Relaxed point defects in BaCaTe2 (R-3m)

Each is one defect in a periodic cell, named by the atoms that it adds and removes. Nearby atoms may have rearranged, and its site needn't be the most stable one. Unless it was free, the lattice is the bulk crystal's, which may come from another functional.

Te in place of one Ca atom (Ba14Ca13Te29, charge -4), relaxed in r2SCAN+rVV10:
56
Lattice="-11.7879 4.0835 0 -2.3576 12.2504 0 -2.3576 -1.3612 -15.5038" pbc="T T T"
Te -2.37 -1.331 -15.5
Ba -7.109 1.369 -13.421
Ba -4.706 5.416 -13.407
Ba -9.398 5.455 -13.417
Ba -11.793 9.52 -13.418
Ba -14.146 5.401 -13.283
Ba -7.027 9.564 -13.276
Ba -14.197 13.639 -13.294
Te -11.677 4.13 -11.327
Te -7.079 4.075 -11.285
Te -4.726 8.042 -11.312
Te -14.127 8.193 -11.319
Te -9.468 8.169 -11.323
Te -11.785 12.213 -11.321
Te -7.177 12.325 -11.314
Ca -9.43 2.659 -9.521
Ca -4.687 2.777 -9.53
Ca -11.789 6.801 -9.516
Ca -7.135 6.804 -9.53
Ca -14.143 10.874 -9.513
Ca -9.436 10.887 -9.515
Te -4.694 10.926 -8.324
Te -6.945 1.38 -7.765
Te -9.491 5.322 -7.769
Te -4.8 5.557 -7.765
Te -11.769 9.517 -7.766
Te -2.362 2.059 -7.687
Te -7.629 9.197 -7.689
Te -13.574 13.243 -7.66
Ca -12.08 3.893 -6.411
Ca -4.733 8.531 -6.443
Ca -6.752 12.105 -6.435
Ca -7.065 4.088 -6.013
Ca -2.394 4.388 -5.902
Ca -9.642 7.992 -5.909
Ca -11.503 12.137 -5.902
Te -9.394 2.718 -4.273
Te -4.713 2.755 -4.266
Te -7.084 6.786 -4.262
Te -11.9 6.775 -4.192
Te -2.328 6.935 -4.173
Te -9.328 10.807 -4.186
Te -4.718 10.887 -4.186
Ba -2.412 1.346 -2.157
Ba -9.462 5.432 -2.193
Ba -4.712 5.47 -2.178
Ba -2.323 9.602 -2.151
Ba -9.398 13.603 -2.187
Ba -11.787 9.532 -2.136
Ba -7.032 9.471 -2.143
Te -7.11 4.086 -0.05
Te -2.355 4.057 -0.026
Te -9.446 8.141 -0.016
Te -4.667 8.195 -0.014
Te -7.067 12.21 -0.012
Te -11.774 12.285 -0.017

Te in place of one Ca atom (Ba14Ca13Te29, charge -1, atomic moments summing to 0.6 μB), loosely relaxed in r2SCAN+rVV10:
56
Lattice="-11.7879 4.0835 0 -2.3576 12.2504 0 -2.3576 -1.3612 -15.5038" pbc="T T T"
Ba -9.34 5.517 -13.504
Ba -7.145 1.352 -13.403
Ba -4.699 5.384 -13.383
Ba -11.807 9.497 -13.373
Ba -14.19 13.537 -13.383
Ba -14.177 5.384 -13.325
Ba -7.028 9.558 -13.297
Te -11.545 4.073 -11.475
Te -7.134 4.104 -11.286
Te -4.704 8.066 -11.292
Te -9.44 8.158 -11.271
Te -11.816 12.203 -11.264
Te -7.187 12.313 -11.294
Te -14.134 8.079 -11.21
Ca -4.88 2.736 -9.607
Ca -9.428 2.661 -9.51
Ca -11.715 6.742 -9.514
Ca -7.043 6.85 -9.538
Ca -14.181 10.85 -9.547
Ca -9.403 10.883 -9.535
Te -1.501 -0.144 -8.944
Te -9.374 5.415 -7.774
Te -4.74 5.448 -7.754
Te -11.786 9.483 -7.777
Te -7.178 9.475 -7.747
Te -14.007 13.42 -7.715
Te -9.484 13.588 -7.744
Te -2.883 1.717 -7.436
Ca -11.756 4.017 -6.106
Ca -4.765 8.213 -6.1
Ca -7.06 4.078 -6.003
Ca -9.435 8.128 -6.02
Ca -7.235 12.091 -5.99
Ca -11.748 12.2 -5.976
Ca -2.328 4.313 -5.906
Te -9.411 2.724 -4.278
Te -4.734 2.725 -4.253
Te -11.815 6.777 -4.304
Te -7.069 6.794 -4.261
Te -4.727 10.885 -4.323
Te -2.378 6.886 -4.215
Te -9.478 10.831 -4.197
Ba -2.385 1.326 -2.164
Ba -9.455 5.449 -2.163
Ba -2.336 9.579 -2.152
Ba -4.728 5.438 -2.13
Ba -11.838 9.484 -2.115
Ba -7.06 9.505 -2.134
Ba -9.43 13.599 -2.127
Te -0.011 0.009 -0.018
Te -2.381 4.019 -0.016
Te -7.122 4.085 -0.042
Te -9.462 8.153 -0.018
Te -4.642 8.205 -0.048
Te -11.791 12.215 -0.034
Te -7.075 12.207 -0.004

Te in place of one Ca atom (Ba14Ca13Te29, charge -3, atomic moments summing to 0.5 μB), loosely relaxed in r2SCAN+rVV10:
56
Lattice="-11.7879 4.0835 0 -2.3576 12.2504 0 -2.3576 -1.3612 -15.5038" pbc="T T T"
Ba -9.418 5.469 -13.455
Ba -7.114 1.354 -13.413
Ba -4.725 5.421 -13.412
Ba -11.793 9.505 -13.409
Ba -14.164 5.382 -13.307
Ba -7.031 9.553 -13.265
Ba -14.196 13.614 -13.306
Te -11.678 4.12 -11.378
Te -7.138 4.093 -11.305
Te -4.72 8.054 -11.28
Te -14.149 8.158 -11.346
Te -9.476 8.153 -11.294
Te -11.798 12.201 -11.308
Te -7.179 12.317 -11.285
Ca -4.823 2.807 -9.597
Ca -14.155 10.786 -9.553
Ca -9.491 2.665 -9.534
Ca -11.819 6.729 -9.53
Ca -7.113 6.818 -9.542
Ca -9.438 10.881 -9.529
Te -4.349 11.264 -8.222
Te -7.019 1.357 -7.766
Te -2.524 2.054 -7.778
Te -9.471 5.351 -7.773
Te -4.808 5.554 -7.753
Te -11.77 9.477 -7.777
Te -7.429 9.313 -7.729
Te -13.723 13.194 -7.718
Ca -4.712 8.48 -6.329
Ca -6.783 12.148 -6.346
Ca -11.839 3.97 -6.091
Ca -7.056 4.078 -6.022
Ca -9.546 8.058 -5.978
Ca -2.402 4.331 -5.903
Ca -11.59 12.129 -5.933
Te -9.396 2.703 -4.27
Te -4.715 2.723 -4.266
Te -7.069 6.795 -4.283
Te -11.858 6.767 -4.25
Te -2.359 6.912 -4.201
Te -9.341 10.826 -4.234
Te -4.711 10.882 -4.163
Ba -9.447 5.435 -2.177
Ba -4.724 5.451 -2.17
Ba -11.795 9.53 -2.156
Ba -9.395 13.579 -2.168
Ba -2.394 1.346 -2.139
Ba -7.06 9.48 -2.145
Ba -2.324 9.57 -2.122
Te -7.109 4.067 -0.053
Te -0.011 0.009 -0.003
Te -2.362 4.055 -0.034
Te -9.469 8.148 -0.037
Te -4.684 8.196 -0.031
Te -7.06 12.201 -0.003
Te -11.77 12.26 -0.02

Ba in place of one Te atom (Ba15Ca14Te27, charge +2), loosely relaxed in r2SCAN+rVV10:
56
Lattice="-11.7879 4.0835 0 -2.3576 12.2504 0 -2.3576 -1.3612 -15.5038" pbc="T T T"
Te -11.728 6.751 -15.462
Te -14.137 10.903 -15.487
Ba -7.074 1.235 -13.485
Ba -9.338 5.475 -13.456
Ba -14.194 5.476 -13.391
Ba -4.705 5.47 -13.388
Ba -11.79 9.483 -13.366
Ba -7.076 9.558 -13.374
Ba -14.225 13.656 -13.428
Te -7.063 3.827 -11.384
Te -11.649 4.226 -11.364
Te -11.927 12.288 -11.32
Te -14.175 8.176 -11.235
Te -7.073 12.137 -11.055
Te -4.879 8.25 -11.047
Te -9.293 8.252 -11.048
Ca -7.244 6.234 -9.726
Ca -9.727 11.098 -9.574
Ca -4.382 11.307 -9.636
Ca -9.496 2.69 -9.533
Ca -4.701 2.719 -9.496
Ca -11.773 6.896 -9.511
Ca -14.206 10.891 -9.526
Ba -6.642 9.119 -8.03
Te -7.131 1.447 -7.772
Te -9.532 5.362 -7.765
Te -14.259 13.583 -7.76
Te -2.303 1.528 -7.731
Te -4.792 5.576 -7.749
Te -11.853 9.605 -7.747
Ca -11.833 4.057 -5.997
Ca -7.132 4.117 -6.017
Ca -2.358 4.127 -5.976
Ca -11.747 12.285 -5.99
Ca -7.069 12.534 -6.007
Ca -9.757 8.018 -5.94
Ca -4.261 7.949 -5.666
Te -7.054 6.94 -4.494
Te -9.353 10.843 -4.422
Te -4.799 10.816 -4.421
Te -9.446 2.74 -4.283
Te -4.752 2.841 -4.265
Te -11.878 6.742 -4.203
Te -2.134 6.726 -4.098
Ba -9.391 5.447 -2.152
Ba -7.078 9.502 -2.184
Ba -9.454 13.575 -2.17
Ba -2.435 1.333 -2.137
Ba -4.728 5.482 -2.08
Ba -2.334 9.587 -2.11
Ba -11.657 9.481 -2.026
Te -0.034 0.059 -0.036
Te -7.079 4.061 -0.013
Te -2.371 4.093 -0.018
Te -4.676 8.227 -0.022
Te -7.107 12.161 -0.04

Ba in place of one Te atom (Ba15Ca14Te27, charge +4), relaxed in r2SCAN+rVV10:
56
Lattice="-11.7879 4.0835 0 -2.3576 12.2504 0 -2.3576 -1.3612 -15.5038" pbc="T T T"
Te -4.736 2.719 -15.479
Te -14.139 10.904 -15.479
Te -11.743 6.76 -15.448
Ba -7.09 1.193 -13.516
Ba -9.273 5.478 -13.499
Ba -14.247 13.698 -13.507
Ba -4.674 5.448 -13.394
Ba -14.182 5.474 -13.375
Ba -11.814 9.471 -13.362
Ba -7.074 9.55 -13.418
Te -7.018 3.745 -11.397
Te -11.555 4.275 -11.385
Te -12.049 12.35 -11.381
Te -14.157 8.165 -11.183
Te -9.254 8.26 -10.971
Te -4.881 8.253 -10.999
Te -7.056 12.025 -10.924
Ca -7.08 6.137 -9.77
Ca -9.955 11.201 -9.705
Ca -4.173 11.231 -9.714
Ca -9.437 2.715 -9.522
Ca -4.668 2.674 -9.477
Ca -11.772 6.881 -9.485
Ca -14.207 10.88 -9.496
Ba -7.015 9.411 -8.485
Te -9.396 5.508 -7.755
Te -2.355 1.34 -7.717
Te -4.777 5.526 -7.736
Te -11.748 9.561 -7.722
Te -14.218 13.621 -7.75
Te -9.417 13.587 -7.746
Ca -7.105 4.117 -5.964
Ca -11.792 4.064 -5.946
Ca -2.361 4.101 -5.944
Ca -11.752 12.274 -5.943
Ca -7.079 12.621 -5.776
Ca -9.768 7.996 -5.75
Ca -4.379 7.992 -5.73
Te -7.077 6.926 -4.449
Te -9.323 10.836 -4.426
Te -4.822 10.838 -4.438
Te -9.419 2.742 -4.287
Te -4.749 2.901 -4.188
Te -11.934 6.719 -4.155
Te -2.187 6.747 -4.152
Ba -2.472 1.336 -2.076
Ba -9.408 5.443 -2.116
Ba -4.709 5.524 -2.057
Ba -7.07 9.485 -2.145
Ba -2.325 9.593 -2.131
Ba -9.458 13.581 -2.131
Ba -11.715 9.492 -2.014
Te -0.068 0.074 -0.032
Te -7.057 4.066 -0.021
Te -4.628 8.249 -0.014
Te -7.132 12.123 -0.017

Ba in place of one Te atom (Ba15Ca14Te27, charge -2), loosely relaxed in r2SCAN+rVV10:
56
Lattice="-11.7879 4.0835 0 -2.3576 12.2504 0 -2.3576 -1.3612 -15.5038" pbc="T T T"
Te -14.109 10.89 -15.499
Te -16.469 14.944 -15.47
Te -11.804 6.761 -15.424
Te -7.023 6.779 -15.423
Te -9.381 10.889 -15.435
Ba -7.064 1.355 -13.41
Ba -14.194 5.412 -13.408
Ba -9.42 5.433 -13.377
Ba -4.663 5.428 -13.396
Ba -11.761 9.519 -13.393
Ba -7.043 9.504 -13.394
Ba -14.117 13.608 -13.425
Te -7.079 4.083 -11.256
Te -11.866 4.114 -11.225
Te -14.119 8.142 -11.201
Te -9.421 8.163 -11.209
Te -4.671 8.164 -11.209
Te -7.09 12.206 -11.197
Te -11.827 12.262 -11.219
Ca -4.72 2.68 -9.644
Ca -9.567 2.793 -9.634
Ca -7.027 6.8 -9.588
Ca -9.473 10.862 -9.559
Ca -11.787 6.818 -9.52
Ca -14.115 10.869 -9.54
Ca -4.726 10.854 -9.512
Te -7.346 1.517 -7.955
Te -4.685 5.261 -7.849
Te -9.364 5.515 -7.807
Te -11.776 9.534 -7.736
Te -7.034 9.513 -7.732
Te -2.391 1.221 -7.596
Te -14.26 13.66 -7.572
Ca -7.609 12.809 -6.224
Ca -4.561 7.658 -6.052
Ca -9.393 8.202 -5.959
Ca -11.784 12.248 -5.953
Ca -2.289 4.028 -5.946
Ca -11.422 4.206 -5.941
Ca -7.072 4.161 -5.943
Ba -5.449 10.873 -4.937
Te -9.285 2.67 -4.251
Te -2.225 6.713 -4.251
Te -11.723 6.832 -4.265
Te -7.039 6.88 -4.269
Te -9.245 10.926 -4.293
Te -4.686 2.814 -4.246
Ba -2.295 1.354 -2.06
Ba -9.431 5.418 -2.082
Ba -4.671 5.5 -2.077
Ba -11.703 9.521 -2.078
Ba -2.355 9.521 -2.125
Ba -9.332 13.597 -2.05
Ba -7.078 9.457 -1.899
Te -7.037 4.106 0
Te -2.343 4.096 0.001

Ba in place of one Te atom (Ba15Ca14Te27, charge +3, atomic moments summing to 0.3 μB), relaxed in r2SCAN+rVV10:
56
Lattice="-11.7879 4.0835 0 -2.3576 12.2504 0 -2.3576 -1.3612 -15.5038" pbc="T T T"
Te -11.739 6.77 -15.451
Te -14.109 10.913 -15.454
Ba -7.084 1.16 -13.542
Ba -9.337 5.448 -13.471
Ba -4.683 5.448 -13.416
Ba -14.184 5.482 -13.377
Ba -7.067 9.538 -13.411
Ba -14.218 13.675 -13.425
Ba -11.784 9.473 -13.337
Te -7.036 3.701 -11.459
Te -11.655 4.231 -11.318
Te -11.94 12.302 -11.321
Te -14.17 8.19 -11.201
Te -4.861 8.23 -11.06
Te -7.068 12.126 -11.076
Te -9.256 8.244 -11.014
Ca -7.107 6.094 -9.898
Ca -9.73 11.202 -9.603
Ca -4.41 11.258 -9.612
Ca -9.476 2.714 -9.529
Ca -4.68 2.68 -9.502
Ca -11.77 6.909 -9.501
Ca -14.19 10.913 -9.511
Ba -6.975 8.816 -8.216
Te -7.111 1.459 -7.75
Te -9.377 5.583 -7.764
Te -4.802 5.619 -7.753
Te -2.31 1.483 -7.719
Te -11.757 9.604 -7.729
Te -14.241 13.658 -7.749
Ca -11.798 4.112 -5.953
Ca -7.095 4.136 -5.983
Ca -11.747 12.313 -5.954
Ca -7.062 12.425 -5.988
Ca -2.374 4.136 -5.95
Ca -9.823 8.085 -5.729
Ca -4.312 8.072 -5.674
Te -7.076 6.976 -4.504
Te -9.378 10.871 -4.354
Te -9.431 2.776 -4.28
Te -4.743 2.807 -4.268
Te -4.746 10.871 -4.338
Te -11.935 6.755 -4.134
Te -2.168 6.759 -4.123
Ba -7.068 9.491 -2.16
Ba -9.445 13.591 -2.153
Ba -2.465 1.328 -2.085
Ba -9.408 5.461 -2.116
Ba -4.726 5.473 -2.106
Ba -2.312 9.593 -2.083
Ba -11.706 9.513 -1.988
Te -0.033 0.071 -0.01
Te -7.074 4.06 -0.027
Te -2.385 4.083 -0.002
Te -4.665 8.203 -0.023
Te -7.128 12.107 -0.041

Ba in place of one Te atom (Ba15Ca14Te27, charge -1, atomic moments summing to 0.4 μB), loosely relaxed in r2SCAN+rVV10:
56
Lattice="-11.7879 4.0835 0 -2.3576 12.2504 0 -2.3576 -1.3612 -15.5038" pbc="T T T"
Te -9.41 2.741 -15.491
Te -16.481 14.949 -15.475
Te -11.808 6.769 -15.427
Te -7.022 6.789 -15.436
Te -9.4 10.89 -15.423
Ba -7.059 1.366 -13.406
Ba -14.181 5.419 -13.405
Ba -9.422 5.437 -13.375
Ba -4.656 5.42 -13.404
Ba -11.784 9.525 -13.386
Ba -7.041 9.509 -13.377
Ba -14.131 13.608 -13.414
Te -11.861 4.11 -11.223
Te -7.074 4.089 -11.25
Te -14.123 8.139 -11.192
Te -9.431 8.164 -11.214
Te -4.673 8.155 -11.212
Te -7.092 12.216 -11.201
Te -11.821 12.263 -11.221
Ca -4.721 2.67 -9.624
Ca -9.562 2.791 -9.614
Ca -7.026 6.811 -9.576
Ca -11.783 6.814 -9.505
Ca -14.114 10.877 -9.525
Ca -9.467 10.865 -9.546
Ca -4.729 10.855 -9.503
Te -7.336 1.504 -7.939
Te -4.684 5.248 -7.856
Te -9.349 5.521 -7.807
Te -11.778 9.536 -7.729
Te -7.048 9.507 -7.742
Te -2.379 1.221 -7.582
Te -14.254 13.666 -7.571
Ca -7.581 12.794 -6.207
Ca -4.554 7.652 -6.075
Ca -2.292 4.03 -5.951
Ca -11.422 4.225 -5.973
Ca -7.072 4.157 -5.954
Ca -9.388 8.209 -5.967
Ca -11.787 12.248 -5.953
Ba -5.388 10.812 -5.04
Te -9.292 2.679 -4.253
Te -11.719 6.836 -4.262
Te -9.22 10.927 -4.281
Te -4.694 2.826 -4.242
Te -2.235 6.715 -4.24
Te -7.016 6.89 -4.25
Ba -2.327 1.333 -2.082
Ba -9.437 5.427 -2.09
Ba -4.672 5.469 -2.061
Ba -11.718 9.516 -2.078
Ba -2.37 9.531 -2.147
Ba -9.348 13.608 -2.058
Ba -7.098 9.465 -1.876
Te -2.329 4.078 -0.006
Te -11.762 12.272 -0.016

Ca in place of one Te atom (Ba14Ca15Te27, charge +2), relaxed in r2SCAN+rVV10:
56
Lattice="-11.7879 4.0835 0 -2.3576 12.2504 0 -2.3576 -1.3612 -15.5038" pbc="T T T"
Te -9.427 2.737 -15.457
Te -4.722 2.695 -15.494
Te -11.772 6.822 -15.487
Te -7.065 6.805 -15.487
Te -14.155 10.911 -15.478
Te -9.415 10.875 -15.481
Te -4.72 10.877 -15.49
Ba -7.08 1.343 -13.36
Ba -14.159 5.439 -13.378
Ba -4.7 5.431 -13.369
Ba -9.429 5.468 -13.358
Ba -7.057 9.51 -13.371
Ba -14.143 13.632 -13.362
Ba -11.786 9.53 -13.349
Te -7.069 4.081 -11.252
Te -11.818 4.123 -11.204
Te -14.139 8.124 -11.2
Te -9.399 8.192 -11.189
Te -4.67 8.166 -11.203
Te -7.086 12.201 -11.21
Te -11.827 12.263 -11.193
Ca -4.739 2.632 -9.597
Ca -9.49 2.79 -9.591
Ca -6.984 6.821 -9.587
Ca -4.714 10.886 -9.555
Ca -11.767 6.845 -9.513
Ca -14.121 10.843 -9.517
Ca -9.474 10.888 -9.516
Te -7.269 1.444 -7.86
Te -4.68 5.218 -7.854
Te -9.26 5.584 -7.853
Te -11.787 9.529 -7.717
Te -6.933 9.612 -7.552
Te -2.347 1.187 -7.543
Te -14.292 13.684 -7.543
Ca -11.28 4.379 -6.053
Ca -4.718 7.578 -6.068
Ca -7.577 12.539 -6.065
Ca -2.315 4.029 -5.95
Ca -7.075 4.079 -5.978
Ca -11.849 12.24 -5.957
Ca -9.405 8.233 -5.943
Ca -4.711 10.885 -5.591
Te -9.4 2.715 -4.236
Te -4.728 2.737 -4.237
Te -11.748 6.836 -4.222
Te -7.086 6.776 -4.24
Te -2.356 6.761 -4.235
Te -9.467 10.923 -4.221
Ba -2.354 1.328 -2.11
Ba -9.425 5.438 -2.058
Ba -4.722 5.441 -2.063
Ba -11.793 9.535 -2.057
Ba -7.044 9.542 -2.108
Ba -2.38 9.531 -2.113
Ba -9.421 13.627 -2.047

Ca in place of one Te atom (Ba14Ca15Te27, charge +4), relaxed in r2SCAN+rVV10:
56
Lattice="-11.7879 4.0835 0 -2.3576 12.2504 0 -2.3576 -1.3612 -15.5038" pbc="T T T"
Te -4.735 2.713 -15.473
Te -14.158 10.91 -15.467
Te -11.739 6.78 -15.449
Ba -7.109 1.229 -13.506
Ba -9.287 5.464 -13.491
Ba -7.075 9.549 -13.526
Ba -14.239 13.71 -13.506
Ba -4.681 5.429 -13.392
Ba -14.151 5.487 -13.393
Ba -11.831 9.496 -13.382
Te -7.018 3.792 -11.365
Te -11.576 4.271 -11.366
Te -12.056 12.347 -11.373
Te -14.151 8.167 -11.185
Te -4.861 8.238 -10.985
Te -9.293 8.252 -10.983
Te -7.059 12.087 -10.981
Ca -7.072 6.109 -9.598
Ca -10.028 11.235 -9.599
Ca -4.115 11.227 -9.594
Ca -9.432 2.72 -9.51
Ca -7.071 9.523 -9.472
Ca -14.19 10.852 -9.451
Ca -4.658 2.702 -9.443
Ca -11.801 6.866 -9.445
Te -7.064 1.365 -7.724
Te -2.346 1.353 -7.696
Te -9.445 5.448 -7.724
Te -4.726 5.441 -7.695
Te -11.783 9.547 -7.693
Te -14.141 13.596 -7.722
Ca -11.783 4.057 -5.912
Ca -7.107 4.095 -5.926
Ca -2.357 4.085 -5.907
Ca -11.756 12.271 -5.909
Ca -9.676 8.024 -5.803
Ca -4.46 8.026 -5.8
Ca -7.08 12.528 -5.803
Te -7.071 6.879 -4.395
Te -9.354 10.839 -4.372
Te -4.788 10.845 -4.385
Te -9.42 2.734 -4.251
Te -4.749 2.838 -4.193
Te -11.878 6.748 -4.171
Te -2.241 6.764 -4.171
Ba -7.068 9.487 -2.15
Ba -2.445 1.341 -2.1
Ba -9.398 5.456 -2.117
Ba -4.712 5.494 -2.078
Ba -2.339 9.577 -2.136
Ba -9.461 13.581 -2.117
Ba -11.732 9.508 -2.033
Te -0.052 0.077 -0.038
Te -7.064 4.072 -0.009
Te -4.634 8.216 -0.015
Te -7.131 12.149 -0.018

Ca in place of one Te atom (Ba14Ca15Te27, charge -2, atomic moments summing to 0.5 μB), loosely relaxed in r2SCAN+rVV10:
56
Lattice="-11.7879 4.0835 0 -2.3576 12.2504 0 -2.3576 -1.3612 -15.5038" pbc="T T T"
Te -7.064 6.829 -15.497
Ba -7.049 1.352 -13.418
Ba -9.454 5.433 -13.411
Ba -4.718 5.448 -13.415
Ba -11.793 9.515 -13.429
Ba -14.122 5.49 -13.276
Ba -7.129 9.477 -13.263
Ba -14.058 13.559 -13.222
Te -11.758 4.091 -11.172
Te -7.077 4.084 -11.249
Te -9.491 8.141 -11.195
Te -4.723 8.128 -11.184
Te -14.156 8.22 -11.201
Te -11.726 12.211 -11.175
Te -7.101 12.269 -11.186
Ca -9.398 2.73 -9.506
Ca -4.73 2.726 -9.521
Ca -11.818 6.801 -9.494
Ca -7.08 6.779 -9.514
Ca -14.141 10.896 -9.485
Ca -9.399 10.87 -9.487
Ca -4.718 10.885 -9.547
Te -2.379 1.344 -7.751
Te -7.075 1.363 -7.753
Te -4.725 5.441 -7.763
Te -7.057 9.518 -7.755
Te -14.127 13.633 -7.756
Te -9.447 5.458 -7.748
Te -11.783 9.534 -7.744
Ca -11.79 4.092 -5.959
Ca -7.103 4.103 -6.016
Ca -2.367 4.078 -6.019
Ca -9.428 8.198 -5.992
Ca -4.685 8.176 -6.013
Ca -11.778 12.249 -5.984
Ca -7.109 12.247 -5.998
Te -9.408 2.707 -4.321
Te -4.776 2.761 -4.321
Te -11.786 6.847 -4.321
Te -7.012 6.837 -4.315
Te -2.353 6.755 -4.303
Te -9.432 10.891 -4.256
Te -4.749 10.885 -4.333
Ba -2.443 1.41 -2.269
Ba -9.372 5.506 -2.255
Ba -2.388 9.481 -2.23
Ba -4.714 5.458 -2.074
Ba -11.793 9.527 -2.09
Ba -7.055 9.545 -2.093
Ba -9.461 13.623 -2.087
Te -2.331 4.042 0.001
Ca -11.751 4.089 0
Te -7.143 4.079 0
Te -9.447 8.144 -0.008
Te -11.821 12.297 -0.001
Te -7.021 12.258 0

Ca in place of one Te atom (Ba14Ca15Te27, charge +3, atomic moments summing to 0.2 μB), relaxed in r2SCAN+rVV10:
56
Lattice="-11.7879 4.0835 0 -2.3576 12.2504 0 -2.3576 -1.3612 -15.5038" pbc="T T T"
Te -9.426 2.738 -15.452
Te -4.726 2.706 -15.479
Te -11.791 6.817 -15.471
Te -7.062 6.809 -15.496
Te -14.138 10.901 -15.466
Te -9.411 10.871 -15.484
Te -4.727 10.876 -15.502
Ba -7.091 1.336 -13.356
Ba -14.17 5.428 -13.368
Ba -4.696 5.439 -13.36
Ba -9.428 5.473 -13.356
Ba -7.052 9.505 -13.368
Ba -14.142 13.64 -13.362
Ba -11.776 9.53 -13.329
Te -7.069 4.081 -11.266
Te -11.819 4.134 -11.2
Te -14.139 8.109 -11.195
Te -9.385 8.198 -11.181
Te -4.658 8.165 -11.199
Te -7.099 12.188 -11.202
Te -11.839 12.27 -11.186
Ca -4.762 2.625 -9.62
Ca -9.483 2.81 -9.616
Ca -6.969 6.806 -9.614
Ca -4.713 10.885 -9.61
Ca -11.746 6.863 -9.526
Ca -14.117 10.817 -9.529
Ca -9.501 10.896 -9.527
Te -7.3 1.456 -7.869
Te -4.68 5.187 -7.867
Te -9.236 5.605 -7.864
Te -11.788 9.53 -7.705
Te -2.343 1.178 -7.517
Te -6.924 9.618 -7.526
Te -14.3 13.687 -7.523
Ca -11.231 4.403 -6.077
Ca -4.716 7.521 -6.087
Ca -7.625 12.569 -6.081
Ca -7.074 4.081 -5.975
Ca -2.312 4.038 -5.939
Ca -9.414 8.231 -5.933
Ca -11.844 12.234 -5.942
Ca -4.712 10.882 -5.808
Te -9.425 2.721 -4.231
Te -4.716 2.721 -4.232
Te -11.76 6.809 -4.215
Te -7.071 6.801 -4.234
Te -2.372 6.786 -4.22
Te -9.436 10.922 -4.208
Ba -2.357 1.368 -2.058
Ba -11.792 9.532 -2.053
Ba -7.082 9.519 -2.05
Ba -2.338 9.513 -2.054
Ba -9.417 5.438 -2.046
Ba -4.728 5.437 -2.05
Ba -9.421 13.633 -2.036

Ca in place of one Te atom (Ba14Ca15Te27, charge -1, atomic moments summing to 0.8 μB), loosely relaxed in r2SCAN+rVV10:
56
Lattice="-11.7879 4.0835 0 -2.3576 12.2504 0 -2.3576 -1.3612 -15.5038" pbc="T T T"
Te -7.063 6.847 -15.502
Ba -7.042 1.342 -13.419
Ba -9.471 5.436 -13.409
Ba -4.711 5.433 -13.408
Ba -11.81 9.502 -13.425
Ba -14.161 5.492 -13.299
Ba -7.176 9.497 -13.244
Ba -14.015 13.545 -13.135
Te -7.088 4.081 -11.258
Te -11.761 4.101 -11.159
Te -9.492 8.149 -11.205
Te -4.732 8.14 -11.205
Te -14.147 8.193 -11.219
Te -11.714 12.208 -11.187
Te -7.106 12.269 -11.172
Ca -9.411 2.731 -9.488
Ca -4.725 2.731 -9.518
Ca -11.809 6.799 -9.49
Ca -7.092 6.786 -9.509
Ca -14.137 10.877 -9.5
Ca -9.413 10.876 -9.479
Ca -4.718 10.898 -9.515
Te -4.724 5.446 -7.763
Te -7.07 9.522 -7.761
Te -14.139 13.604 -7.758
Te -7.069 1.368 -7.749
Te -2.372 1.359 -7.746
Te -9.427 5.456 -7.73
Te -11.785 9.528 -7.747
Ca -11.791 4.084 -5.981
Ca -7.075 4.092 -6.001
Ca -2.372 4.072 -6.02
Ca -9.42 8.191 -6.003
Ca -4.704 8.176 -6.022
Ca -11.776 12.242 -6.002
Ca -7.093 12.251 -5.999
Te -9.399 2.699 -4.317
Te -4.741 2.743 -4.285
Te -2.364 6.747 -4.303
Te -7.013 6.838 -4.315
Te -11.791 6.856 -4.325
Te -9.436 10.888 -4.257
Te -4.752 10.884 -4.301
Ba -9.342 5.547 -2.316
Ba -2.389 9.433 -2.294
Ba -2.406 1.419 -2.217
Ba -4.74 5.436 -2.079
Ba -11.795 9.514 -2.087
Ba -7.089 9.517 -2.1
Ba -9.429 13.614 -2.114
Ca -11.609 4.136 0.001
Te -7.203 4.056 -0.002
Te -2.38 4.104 -0.006
Te -9.448 8.156 -0.01
Te -7.041 12.241 -0.021
Te -11.834 12.356 -0.003

Ca in place of one Te atom (Ba14Ca15Te27, charge -3, atomic moments summing to 0.3 μB), relaxed in r2SCAN+rVV10:
56
Lattice="-11.7879 4.0835 0 -2.3576 12.2504 0 -2.3576 -1.3612 -15.5038" pbc="T T T"
Te -7.071 6.827 -15.492
Te -14.157 10.906 -15.496
Ba -7.045 1.331 -13.43
Ba -9.459 5.432 -13.418
Ba -4.706 5.451 -13.425
Ba -11.796 9.51 -13.425
Ba -14.136 5.497 -13.308
Ba -7.164 9.486 -13.282
Ba -14.03 13.546 -13.254
Te -11.765 4.087 -11.178
Te -7.076 4.082 -11.248
Te -9.475 8.136 -11.197
Te -4.723 8.138 -11.185
Te -14.156 8.198 -11.203
Te -11.736 12.213 -11.191
Te -7.09 12.273 -11.178
Ca -9.409 2.721 -9.515
Ca -4.727 2.726 -9.528
Ca -11.808 6.797 -9.509
Ca -7.074 6.786 -9.523
Ca -14.143 10.889 -9.511
Ca -9.409 10.875 -9.512
Ca -4.721 10.886 -9.545
Te -7.075 1.363 -7.752
Te -2.372 1.358 -7.751
Te -4.723 5.436 -7.756
Te -7.073 9.522 -7.759
Te -14.134 13.617 -7.756
Te -9.432 5.454 -7.746
Te -11.784 9.538 -7.75
Ca -11.788 4.09 -5.961
Ca -7.096 4.099 -5.992
Ca -2.364 4.084 -5.993
Ca -9.433 8.191 -5.983
Ca -4.696 8.179 -5.998
Ca -11.78 12.249 -5.978
Ca -7.098 12.255 -5.989
Te -9.42 2.703 -4.329
Te -4.768 2.758 -4.309
Te -11.784 6.838 -4.319
Te -7.025 6.844 -4.313
Te -2.351 6.778 -4.302
Te -9.433 10.894 -4.257
Te -4.742 10.888 -4.326
Ba -2.469 1.422 -2.236
Ba -9.331 5.499 -2.238
Ba -2.372 9.481 -2.194
Ba -4.713 5.463 -2.079
Ba -11.802 9.525 -2.079
Ba -7.052 9.543 -2.088
Ba -9.467 13.646 -2.075
Ca -11.762 4.088 0.001
Te -7.076 4.088 0
Te -2.351 4.07 -0.006
Te -9.439 8.148 -0.014
Te -7.083 12.248 -0.002
